Relaxed structures from a DFT study of a neutral P atom on Si's site in H-covered Si(001)-2×1, strained by +1.5% in its plane

They can include metastable forms and reference structures, such as a clean host or a free molecule. Learned potentials proposed many of the starting structures, and made any amorphous part.

A slab (H48PSi223, net moment 1 μB), relaxed in r2SCAN+rVV10 with the first 64 atoms held:
272
Lattice="15.6054 0 0 0 15.6054 0 0 0 32.5" pbc="T T F"
H 1.144 1.951 6
H 2.758 1.951 6
H 5.045 1.951 6
H 6.659 1.951 6
H 8.946 1.951 6
H 10.56 1.951 6
H 12.848 1.951 6
H 14.462 1.951 6
H 1.144 5.852 6
H 2.758 5.852 6
H 5.045 5.852 6
H 6.659 5.852 6
H 8.946 5.852 6
H 10.56 5.852 6
H 12.848 5.852 6
H 14.462 5.852 6
H 1.144 9.753 6
H 2.758 9.753 6
H 5.045 9.753 6
H 6.659 9.753 6
H 8.946 9.753 6
H 10.56 9.753 6
H 12.848 9.753 6
H 14.462 9.753 6
H 1.144 13.655 6
H 2.758 13.655 6
H 5.045 13.655 6
H 6.659 13.655 6
H 8.946 13.655 6
H 10.56 13.655 6
H 12.848 13.655 6
H 14.462 13.655 6
Si 0 1.951 6.955
Si 3.901 1.951 6.955
Si 7.803 1.951 6.955
Si 11.704 1.951 6.955
Si 0 5.852 6.955
Si 3.901 5.852 6.955
Si 7.803 5.852 6.955
Si 11.704 5.852 6.955
Si 0 9.753 6.955
Si 3.901 9.753 6.955
Si 7.803 9.753 6.955
Si 11.704 9.753 6.955
Si 0 13.655 6.955
Si 3.901 13.655 6.955
Si 7.803 13.655 6.955
Si 11.704 13.655 6.955
Si 0 0 8.3
Si 3.901 0 8.3
Si 7.803 0 8.3
Si 11.704 0 8.3
Si 0 3.901 8.3
Si 3.901 3.901 8.3
Si 7.803 3.901 8.3
Si 11.704 3.901 8.3
Si 0 7.803 8.3
Si 3.901 7.803 8.3
Si 7.803 7.803 8.3
Si 11.704 7.803 8.3
Si 0 11.704 8.3
Si 3.901 11.704 8.3
Si 7.803 11.704 8.3
Si 11.704 11.704 8.3
Si 1.951 0 9.639
Si 5.852 0 9.646
Si 9.753 0 9.639
Si 13.655 0 9.646
Si 1.951 3.901 9.639
Si 5.852 3.901 9.646
Si 9.753 3.901 9.639
Si 13.655 3.901 9.646
Si 1.951 7.803 9.639
Si 5.852 7.803 9.646
Si 9.753 7.803 9.639
Si 13.655 7.803 9.646
Si 1.951 11.704 9.639
Si 5.852 11.704 9.646
Si 9.753 11.704 9.639
Si 13.655 11.704 9.646
Si 1.951 1.951 10.978
Si 5.852 1.951 10.992
Si 9.753 1.951 10.98
Si 13.655 1.95 10.992
Si 1.951 5.852 10.979
Si 5.852 5.852 10.992
Si 9.753 5.852 10.98
Si 13.655 5.852 10.992
Si 1.951 9.753 10.979
Si 5.852 9.753 10.992
Si 9.753 9.753 10.98
Si 13.655 9.753 10.992
Si 1.951 13.655 10.978
Si 5.852 13.655 10.992
Si 9.753 13.655 10.98
Si 13.655 13.655 10.992
Si 0.008 1.95 12.328
Si 3.893 1.951 12.328
Si 7.81 1.95 12.329
Si 11.697 1.951 12.329
Si 0.008 5.851 12.329
Si 3.894 5.852 12.329
Si 7.81 5.852 12.329
Si 11.697 5.852 12.329
Si 0.007 9.753 12.329
Si 3.894 9.754 12.329
Si 7.81 9.753 12.329
Si 11.697 9.754 12.329
Si 0.008 13.655 12.328
Si 3.893 13.655 12.328
Si 7.81 13.655 12.329
Si 11.697 13.655 12.329
Si 0.013 0 13.672
Si 3.889 0 13.672
Si 7.813 0 13.673
Si 11.694 0 13.673
Si 0.011 3.9 13.672
Si 3.89 3.901 13.672
Si 7.813 3.901 13.673
Si 11.694 3.901 13.673
Si 0.011 7.802 13.672
Si 3.89 7.803 13.672
Si 7.814 7.803 13.673
Si 11.693 7.803 13.672
Si 0.011 11.704 13.672
Si 3.89 11.705 13.672
Si 7.813 11.704 13.673
Si 11.693 11.705 13.673
Si 1.951 0 15.041
Si 5.85 0 14.99
Si 9.753 0 15.039
Si 13.657 0 14.99
Si 1.95 3.9 15.039
Si 5.851 3.9 14.991
Si 9.753 3.9 15.039
Si 13.656 3.9 14.991
Si 1.95 7.803 15.039
Si 5.851 7.803 14.991
Si 9.754 7.803 15.039
Si 13.655 7.803 14.991
Si 1.95 11.705 15.039
Si 5.851 11.705 14.991
Si 9.753 11.705 15.039
Si 13.656 11.705 14.991
Si 5.85 1.949 16.324
Si 13.656 1.949 16.324
Si 5.851 5.852 16.323
Si 13.657 5.851 16.323
Si 5.851 9.754 16.323
Si 13.656 9.754 16.323
Si 5.85 13.656 16.324
Si 13.656 13.656 16.324
Si 9.754 1.95 16.394
Si 1.951 1.951 16.395
Si 1.95 5.851 16.392
Si 9.755 5.851 16.392
Si 1.95 9.754 16.392
Si 9.754 9.754 16.392
Si 1.951 13.654 16.395
Si 9.754 13.655 16.394
Si 3.938 1.95 17.703
Si 7.764 1.946 17.698
Si 11.743 1.945 17.698
Si 15.569 1.95 17.702
Si 7.766 5.849 17.696
Si 11.742 5.849 17.697
Si 3.937 5.85 17.699
Si 15.569 5.851 17.701
Si 3.937 9.755 17.699
Si 7.766 9.756 17.696
Si 11.742 9.757 17.697
Si 15.569 9.754 17.701
Si 3.938 13.656 17.703
Si 7.764 13.659 17.698
Si 11.743 13.66 17.699
Si 15.569 13.655 17.702
Si 3.951 0 19.047
Si 7.752 0 19.046
Si 11.753 0 19.048
Si 15.555 0 19.046
Si 3.949 3.902 19.046
Si 7.749 3.898 19.036
Si 11.76 3.896 19.037
Si 15.555 3.902 19.046
Si 3.944 7.803 19.038
Si 7.751 7.803 19.032
Si 11.761 7.803 19.032
Si 15.557 7.803 19.042
Si 3.949 11.703 19.046
Si 7.749 11.707 19.036
Si 11.76 11.709 19.037
Si 15.555 11.703 19.046
Si 1.95 0 20.28
Si 9.751 0 20.283
Si 1.949 3.9 20.28
Si 9.753 3.875 20.258
Si 1.95 7.803 20.279
Si 9.758 7.803 20.256
Si 1.949 11.706 20.28
Si 9.753 11.73 20.258
Si 5.853 0 20.49
Si 13.654 0 20.49
Si 5.856 3.897 20.487
Si 13.653 3.897 20.49
Si 5.85 7.803 20.471
Si 13.654 7.803 20.483
Si 5.857 11.708 20.487
Si 13.653 11.708 20.49
Si 9.773 5.836 21.515
Si 9.773 9.77 21.517
Si 1.949 1.95 21.581
Si 9.752 1.947 21.577
Si 1.949 5.851 21.578
Si 1.949 9.754 21.578
Si 1.95 13.656 21.581
Si 9.752 13.659 21.576
Si 13.653 1.949 21.875
Si 5.851 1.951 21.874
Si 5.836 5.86 21.857
Si 13.659 5.856 21.866
Si 5.836 9.745 21.857
Si 13.658 9.75 21.867
Si 5.851 13.654 21.874
Si 13.653 13.656 21.875
Si 7.947 5.793 22.993
Si 11.564 5.821 23.045
Si 7.947 9.813 22.995
Si 11.564 9.785 23.047
Si 0.122 1.949 23.079
Si 3.777 1.949 23.078
Si 7.926 1.948 23.072
Si 11.577 1.943 23.073
Si 0.124 5.851 23.08
Si 3.773 5.851 23.082
Si 0.123 9.754 23.08
Si 3.773 9.754 23.082
Si 0.122 13.656 23.079
Si 3.777 13.656 23.078
Si 7.926 13.657 23.072
Si 11.577 13.663 23.073
P 8.574 7.801 24.002
Si 10.918 7.802 24.158
Si 0.745 0 24.276
Si 3.156 -0.001 24.276
Si 8.548 0 24.265
Si 10.953 0 24.268
Si 0.744 3.899 24.275
Si 3.156 3.898 24.276
Si 8.558 3.896 24.265
Si 10.957 3.89 24.262
Si 0.742 7.803 24.275
Si 3.154 7.802 24.276
Si 0.744 11.706 24.275
Si 3.156 11.707 24.276
Si 8.558 11.711 24.265
Si 10.957 11.717 24.263
H 8.107 7.8 25.338
H 11.163 7.801 25.63
H 0.23 0 25.679
H 3.673 0 25.678
H 8.023 0 25.664
H 11.476 0 25.667
H 0.23 3.903 25.678
H 3.672 3.903 25.678
H 11.481 3.924 25.66
H 8.007 3.952 25.652
H 0.229 7.802 25.678
H 3.672 7.803 25.677
H 0.23 11.702 25.678
H 3.672 11.702 25.677
H 8.007 11.656 25.652
H 11.482 11.684 25.661

A slab (H48PSi223, net moment 1 μB), relaxed in r2SCAN+rVV10 with the first 64 atoms held:
272
Lattice="15.6054 0 0 0 15.6054 0 0 0 32.5" pbc="T T F"
H 1.144 1.951 6
H 2.758 1.951 6
H 5.045 1.951 6
H 6.659 1.951 6
H 8.946 1.951 6
H 10.56 1.951 6
H 12.848 1.951 6
H 14.462 1.951 6
H 1.144 5.852 6
H 2.758 5.852 6
H 5.045 5.852 6
H 6.659 5.852 6
H 8.946 5.852 6
H 10.56 5.852 6
H 12.848 5.852 6
H 14.462 5.852 6
H 1.144 9.753 6
H 2.758 9.753 6
H 5.045 9.753 6
H 6.659 9.753 6
H 8.946 9.753 6
H 10.56 9.753 6
H 12.848 9.753 6
H 14.462 9.753 6
H 1.144 13.655 6
H 2.758 13.655 6
H 5.045 13.655 6
H 6.659 13.655 6
H 8.946 13.655 6
H 10.56 13.655 6
H 12.848 13.655 6
H 14.462 13.655 6
Si 0 1.951 6.955
Si 3.901 1.951 6.955
Si 7.803 1.951 6.955
Si 11.704 1.951 6.955
Si 0 5.852 6.955
Si 3.901 5.852 6.955
Si 7.803 5.852 6.955
Si 11.704 5.852 6.955
Si 0 9.753 6.955
Si 3.901 9.753 6.955
Si 7.803 9.753 6.955
Si 11.704 9.753 6.955
Si 0 13.655 6.955
Si 3.901 13.655 6.955
Si 7.803 13.655 6.955
Si 11.704 13.655 6.955
Si 0 0 8.3
Si 3.901 0 8.3
Si 7.803 0 8.3
Si 11.704 0 8.3
Si 0 3.901 8.3
Si 3.901 3.901 8.3
Si 7.803 3.901 8.3
Si 11.704 3.901 8.3
Si 0 7.803 8.3
Si 3.901 7.803 8.3
Si 7.803 7.803 8.3
Si 11.704 7.803 8.3
Si 0 11.704 8.3
Si 3.901 11.704 8.3
Si 7.803 11.704 8.3
Si 11.704 11.704 8.3
Si 1.95 0 9.639
Si 5.852 0 9.646
Si 9.754 0 9.639
Si 13.655 0 9.646
Si 1.95 3.901 9.639
Si 5.852 3.901 9.646
Si 9.753 3.901 9.639
Si 13.655 3.901 9.646
Si 1.95 7.803 9.639
Si 5.852 7.803 9.646
Si 9.753 7.803 9.639
Si 13.655 7.803 9.646
Si 1.95 11.704 9.639
Si 5.852 11.704 9.646
Si 9.754 11.704 9.639
Si 13.655 11.704 9.646
Si 1.95 1.951 10.979
Si 5.852 1.95 10.992
Si 9.754 1.951 10.979
Si 13.655 1.951 10.991
Si 1.95 5.852 10.979
Si 5.852 5.852 10.992
Si 9.754 5.852 10.979
Si 13.655 5.852 10.991
Si 1.95 9.753 10.979
Si 5.852 9.754 10.992
Si 9.754 9.753 10.979
Si 13.655 9.753 10.991
Si 1.949 13.655 10.979
Si 5.852 13.655 10.992
Si 9.754 13.655 10.98
Si 13.655 13.655 10.992
Si 0.007 1.951 12.328
Si 3.893 1.951 12.327
Si 7.81 1.95 12.328
Si 11.697 1.951 12.328
Si 0.007 5.852 12.329
Si 3.893 5.852 12.328
Si 7.81 5.852 12.328
Si 11.697 5.852 12.329
Si 0.007 9.753 12.328
Si 3.893 9.754 12.327
Si 7.81 9.754 12.328
Si 11.697 9.754 12.328
Si 0.007 13.654 12.331
Si 3.893 13.655 12.327
Si 7.811 13.654 12.328
Si 11.698 13.655 12.329
Si 0.01 0.001 13.673
Si 3.889 0 13.67
Si 7.815 0 13.672
Si 11.695 0.001 13.672
Si 0.01 3.901 13.672
Si 3.889 3.901 13.671
Si 7.814 3.901 13.671
Si 11.694 3.901 13.672
Si 0.01 7.803 13.672
Si 3.889 7.803 13.67
Si 7.814 7.803 13.671
Si 11.694 7.803 13.672
Si 0.009 11.702 13.673
Si 3.889 11.705 13.671
Si 7.814 11.704 13.672
Si 11.695 11.704 13.672
Si 1.95 0 15.038
Si 5.851 -0.001 14.987
Si 9.755 -0.001 15.037
Si 13.655 0.001 14.994
Si 1.95 3.901 15.037
Si 5.851 3.9 14.987
Si 9.754 3.9 15.037
Si 13.654 3.901 14.992
Si 1.95 7.803 15.037
Si 5.852 7.804 14.987
Si 9.754 7.804 15.037
Si 13.655 7.803 14.992
Si 1.95 11.703 15.039
Si 5.85 11.705 14.987
Si 9.755 11.705 15.037
Si 13.654 11.703 14.994
Si 5.851 1.949 16.32
Si 13.654 1.953 16.329
Si 5.851 5.852 16.318
Si 13.656 5.852 16.325
Si 5.851 9.755 16.32
Si 13.654 9.752 16.329
Si 5.85 13.655 16.321
Si 13.654 13.655 16.325
Si 9.757 1.949 16.39
Si 1.951 1.952 16.393
Si 1.949 5.852 16.389
Si 9.756 5.852 16.388
Si 1.951 9.752 16.393
Si 9.757 9.755 16.39
Si 1.946 13.655 16.391
Si 9.755 13.655 16.392
Si 3.939 1.948 17.698
Si 7.767 1.941 17.69
Si 11.739 1.949 17.705
Si 15.571 1.95 17.702
Si 3.938 5.852 17.692
Si 7.767 5.852 17.688
Si 11.741 5.852 17.699
Si 15.57 5.852 17.7
Si 3.94 9.756 17.698
Si 7.768 9.762 17.69
Si 11.739 9.755 17.705
Si 15.571 9.754 17.702
Si 3.934 13.654 17.693
Si 7.765 13.655 17.693
Si 11.741 13.655 17.701
Si 15.566 13.655 17.702
Si 15.551 0 19.046
Si 3.95 3.905 19.036
Si 7.756 3.896 19.019
Si 11.758 3.905 19.043
Si 15.56 3.903 19.043
Si 3.949 7.799 19.037
Si 7.755 7.807 19.019
Si 11.757 7.799 19.043
Si 15.56 7.802 19.043
Si 3.947 11.708 19.038
Si 7.752 11.709 19.037
Si 11.753 11.707 19.046
Si 15.551 11.704 19.046
Si 3.946 15.602 19.038
Si 7.752 15.601 19.037
Si 11.753 15.603 19.046
Si 1.957 3.9 20.278
Si 9.744 3.878 20.263
Si 1.956 7.804 20.278
Si 9.744 7.826 20.263
Si 1.948 11.706 20.275
Si 9.75 11.717 20.273
Si 1.948 15.603 20.275
Si 9.749 15.593 20.273
Si 13.651 -0.001 20.493
Si 5.866 3.88 20.466
Si 13.659 3.898 20.485
Si 5.865 7.823 20.467
Si 13.658 7.806 20.485
Si 5.849 11.715 20.475
Si 13.651 11.705 20.493
Si 5.849 15.594 20.475
Si 9.789 5.852 21.51
Si 1.948 1.948 21.574
Si 9.75 1.936 21.557
Si 1.98 5.852 21.575
Si 1.948 9.756 21.574
Si 9.75 9.769 21.558
Si 1.947 13.655 21.578
Si 9.748 13.655 21.577
Si 5.862 5.851 21.811
Si 5.84 1.937 21.851
Si 13.651 1.954 21.875
Si 13.674 5.852 21.854
Si 5.84 9.766 21.851
Si 13.651 9.751 21.875
Si 5.851 13.654 21.867
Si 13.648 13.655 21.877
P 7.974 5.852 22.941
Si 7.912 1.942 23.033
Si 11.586 5.852 23.049
Si 7.912 9.762 23.034
Si 3.777 1.944 23.067
Si 11.563 1.945 23.065
Si 0.125 1.951 23.077
Si 0.145 5.852 23.075
Si 3.813 5.852 23.094
Si 0.125 9.753 23.077
Si 3.777 9.76 23.068
Si 11.564 9.76 23.065
Si 0.121 13.655 23.076
Si 3.777 13.654 23.07
Si 7.922 13.655 23.072
Si 11.57 13.655 23.077
Si 8.534 3.933 24.138
Si 8.535 7.773 24.139
Si 10.933 3.911 24.221
Si 10.934 7.794 24.221
Si 0.746 -0.001 24.272
Si 8.541 0.009 24.26
Si 10.946 0.002 24.264
Si 0.761 3.901 24.27
Si 3.174 3.893 24.27
Si 0.761 7.803 24.27
Si 3.174 7.811 24.271
Si 0.746 11.705 24.272
Si 3.158 11.707 24.27
Si 8.541 11.695 24.26
Si 10.946 11.703 24.264
Si 3.158 15.602 24.27
H 7.913 4.151 25.476
H 7.915 7.554 25.477
H 11.372 3.938 25.648
H 11.373 7.766 25.648
H 0.234 0.003 25.675
H 3.677 0.003 25.67
H 8.01 0.027 25.655
H 11.464 0.016 25.665
H 0.253 3.908 25.675
H 3.689 3.888 25.672
H 0.253 7.795 25.674
H 3.689 7.816 25.673
H 0.233 11.701 25.675
H 3.678 11.701 25.67
H 8.01 11.678 25.656
H 11.464 11.688 25.665

A slab (H48PSi223, net moment 0.9 μB), relaxed in r2SCAN+rVV10 with the first 64 atoms held:
272
Lattice="15.6054 0 0 0 15.6054 0 0 0 32.5" pbc="T T F"
H 1.144 1.951 6
H 2.758 1.951 6
H 5.045 1.951 6
H 6.659 1.951 6
H 8.946 1.951 6
H 10.56 1.951 6
H 12.848 1.951 6
H 14.462 1.951 6
H 1.144 5.852 6
H 2.758 5.852 6
H 5.045 5.852 6
H 6.659 5.852 6
H 8.946 5.852 6
H 10.56 5.852 6
H 12.848 5.852 6
H 14.462 5.852 6
H 1.144 9.753 6
H 2.758 9.753 6
H 5.045 9.753 6
H 6.659 9.753 6
H 8.946 9.753 6
H 10.56 9.753 6
H 12.848 9.753 6
H 14.462 9.753 6
H 1.144 13.655 6
H 2.758 13.655 6
H 5.045 13.655 6
H 6.659 13.655 6
H 8.946 13.655 6
H 10.56 13.655 6
H 12.848 13.655 6
H 14.462 13.655 6
Si 0 1.951 6.955
Si 3.901 1.951 6.955
Si 7.803 1.951 6.955
Si 11.704 1.951 6.955
Si 0 5.852 6.955
Si 3.901 5.852 6.955
Si 7.803 5.852 6.955
Si 11.704 5.852 6.955
Si 0 9.753 6.955
Si 3.901 9.753 6.955
Si 7.803 9.753 6.955
Si 11.704 9.753 6.955
Si 0 13.655 6.955
Si 3.901 13.655 6.955
Si 7.803 13.655 6.955
Si 11.704 13.655 6.955
Si 0 0 8.3
Si 3.901 0 8.3
Si 7.803 0 8.3
Si 11.704 0 8.3
Si 0 3.901 8.3
Si 3.901 3.901 8.3
Si 7.803 3.901 8.3
Si 11.704 3.901 8.3
Si 0 7.803 8.3
Si 3.901 7.803 8.3
Si 7.803 7.803 8.3
Si 11.704 7.803 8.3
Si 0 11.704 8.3
Si 3.901 11.704 8.3
Si 7.803 11.704 8.3
Si 11.704 11.704 8.3
Si 1.951 0 9.639
Si 5.852 0 9.646
Si 9.753 0 9.639
Si 13.655 -0.001 9.646
Si 1.951 3.901 9.639
Si 5.852 3.901 9.646
Si 9.753 3.901 9.639
Si 13.655 3.901 9.646
Si 1.951 7.803 9.639
Si 5.852 7.803 9.646
Si 9.753 7.803 9.639
Si 13.655 7.803 9.646
Si 1.951 11.704 9.639
Si 5.852 11.704 9.646
Si 9.753 11.704 9.639
Si 13.655 11.705 9.646
Si 1.95 1.95 10.978
Si 5.852 1.95 10.992
Si 9.754 1.951 10.978
Si 13.655 1.95 10.991
Si 1.95 5.852 10.978
Si 5.852 5.852 10.992
Si 9.754 5.852 10.978
Si 13.655 5.852 10.991
Si 1.95 9.753 10.978
Si 5.852 9.754 10.992
Si 9.754 9.753 10.978
Si 13.655 9.754 10.991
Si 1.951 13.655 10.979
Si 5.852 13.655 10.993
Si 9.753 13.655 10.979
Si 13.655 13.655 10.994
Si 0.007 1.95 12.327
Si 3.893 1.951 12.328
Si 7.811 1.95 12.328
Si 11.697 1.951 12.327
Si 0.008 5.852 12.328
Si 3.893 5.852 12.327
Si 7.811 5.852 12.327
Si 11.696 5.852 12.328
Si 0.007 9.754 12.327
Si 3.893 9.754 12.328
Si 7.811 9.753 12.328
Si 11.697 9.754 12.327
Si 0.01 13.655 12.33
Si 3.893 13.655 12.329
Si 7.811 13.655 12.329
Si 11.695 13.655 12.33
Si 0.012 0.001 13.672
Si 3.889 0.001 13.672
Si 7.815 0 13.672
Si 11.691 0.001 13.672
Si 0.01 3.901 13.67
Si 3.889 3.902 13.67
Si 7.816 3.901 13.67
Si 11.694 3.901 13.67
Si 0.01 7.803 13.67
Si 3.888 7.803 13.67
Si 7.815 7.802 13.67
Si 11.694 7.803 13.67
Si 0.013 11.703 13.672
Si 3.89 11.704 13.672
Si 7.815 11.703 13.672
Si 11.692 11.703 13.672
Si 1.951 0.002 15.041
Si 5.852 0 14.988
Si 9.753 0.002 15.041
Si 13.654 -0.001 14.988
Si 1.949 3.9 15.036
Si 5.852 3.9 14.985
Si 9.755 3.9 15.036
Si 13.655 3.901 14.988
Si 1.949 7.804 15.036
Si 5.852 7.804 14.985
Si 9.755 7.804 15.036
Si 13.654 7.803 14.988
Si 1.952 11.702 15.041
Si 5.852 11.704 14.988
Si 9.753 11.702 15.041
Si 13.655 11.705 14.988
Si 13.655 1.949 16.319
Si 5.852 1.952 16.32
Si 5.852 5.852 16.314
Si 13.655 5.852 16.319
Si 5.852 9.752 16.32
Si 13.655 9.755 16.319
Si 5.852 13.655 16.32
Si 13.655 13.655 16.322
Si 1.949 1.955 16.396
Si 9.755 1.955 16.397
Si 1.944 5.852 16.386
Si 9.76 5.852 16.386
Si 1.949 9.749 16.396
Si 9.755 9.749 16.396
Si 1.947 13.655 16.392
Si 9.758 13.655 16.392
Si 11.746 1.948 17.696
Si 15.564 1.948 17.696
Si 3.945 1.952 17.699
Si 7.759 1.952 17.699
Si 3.934 5.852 17.681
Si 7.77 5.852 17.681
Si 11.743 5.852 17.695
Si 15.566 5.852 17.695
Si 3.946 9.752 17.699
Si 7.759 9.752 17.699
Si 11.746 9.756 17.696
Si 15.564 9.756 17.696
Si 3.936 13.655 17.691
Si 7.769 13.654 17.691
Si 11.743 13.655 17.701
Si 15.566 13.654 17.7
Si 3.949 -0.001 19.035
Si 7.756 -0.001 19.035
Si 11.759 0.001 19.043
Si 15.551 0 19.043
Si 3.942 3.913 19.033
Si 7.761 3.913 19.033
Si 11.764 3.899 19.034
Si 15.545 3.899 19.034
Si 3.943 7.791 19.033
Si 7.762 7.791 19.033
Si 11.765 7.805 19.034
Si 15.546 7.805 19.034
Si 3.948 11.705 19.035
Si 7.755 11.705 19.035
Si 11.758 11.704 19.043
Si 15.55 11.703 19.043
Si 1.942 3.89 20.258
Si 9.761 3.891 20.258
Si 1.943 7.813 20.258
Si 9.762 7.814 20.258
Si 1.948 11.707 20.269
Si 9.754 11.708 20.269
Si 1.95 15.601 20.269
Si 9.756 15.602 20.27
Si 5.852 0 20.466
Si 13.655 0.004 20.495
Si 5.852 3.887 20.463
Si 13.655 3.901 20.488
Si 5.852 7.817 20.463
Si 13.655 7.803 20.488
Si 5.852 11.704 20.466
Si 13.655 11.7 20.495
Si 1.943 5.852 21.524
Si 9.761 5.852 21.525
Si 1.951 1.946 21.566
Si 9.753 1.947 21.566
Si 1.951 9.757 21.566
Si 9.753 9.758 21.566
Si 1.95 13.654 21.571
Si 9.754 13.655 21.571
P 5.852 5.852 21.817
Si 5.852 1.945 21.861
Si 13.655 1.958 21.879
Si 13.655 5.852 21.871
Si 13.655 9.746 21.879
Si 5.852 9.759 21.86
Si 5.852 13.655 21.859
Si 13.655 13.655 21.874
Si 3.777 5.852 23.004
Si 7.928 5.851 23.005
Si 3.786 1.934 23.053
Si 7.918 1.934 23.054
Si 0.135 1.954 23.076
Si 11.569 1.953 23.076
Si 0.147 5.852 23.058
Si 11.557 5.852 23.058
Si 0.135 9.751 23.076
Si 3.786 9.769 23.054
Si 7.919 9.77 23.053
Si 11.569 9.75 23.076
Si 0.128 13.654 23.073
Si 3.78 13.655 23.062
Si 7.924 13.655 23.062
Si 11.576 13.655 23.073
Si 0.796 3.912 24.248
Si 3.213 3.901 24.224
Si 8.492 3.902 24.225
Si 10.909 3.911 24.248
Si 0.795 7.792 24.248
Si 3.213 7.802 24.225
Si 8.491 7.803 24.225
Si 10.909 7.792 24.248
Si 0.754 -0.001 24.267
Si 10.95 -0.002 24.267
Si 0.754 11.705 24.267
Si 3.164 11.71 24.263
Si 8.54 11.71 24.262
Si 10.95 11.705 24.267
Si 3.164 15.599 24.262
Si 8.54 15.599 24.263
H 3.751 3.948 25.617
H 7.954 3.948 25.617
H 3.75 7.755 25.617
H 7.954 7.756 25.617
H 0.244 0.002 25.671
H 3.69 0.004 25.66
H 8.014 0.003 25.66
H 11.461 0.002 25.671
H 0.322 3.928 25.664
H 11.383 3.928 25.664
H 0.321 7.776 25.664
H 11.383 7.776 25.664
H 0.243 11.701 25.671
H 3.69 11.701 25.66
H 8.014 11.7 25.66
H 11.461 11.702 25.671
